Relaxed surfaces of Ba7Bi3O2 (I4/mmm)

Miller indices refer to the conventional cell with roughly a = 5.4 Å, c = 29.9 Å. A slab's termination, or an adsorbate's site, needn't be the most stable one. Unless it was free, the lattice is the bulk crystal's, which may come from another functional.

A (001) slab with H added as an adsorbate (Ba7Bi3HO2), relaxed in r2SCAN with the first 7 atoms held:
13
Lattice="5.3727 0 0 0 5.3727 0 0 0 27.8812" pbc="T T F"
Ba 2.686 2.686 6.305
Bi 0 0 6.767
O 2.686 2.686 8.903
Ba 2.686 0 9.238
Ba 0 2.686 9.238
Bi 0 0 11.948
Ba 2.686 2.686 12.593
Ba 5.364 5.364 15.567
Bi 2.678 2.678 16.153
O 5.367 5.367 18.34
Ba 5.365 2.679 18.672
Ba 2.679 5.365 18.672
H 2.679 2.679 19.838
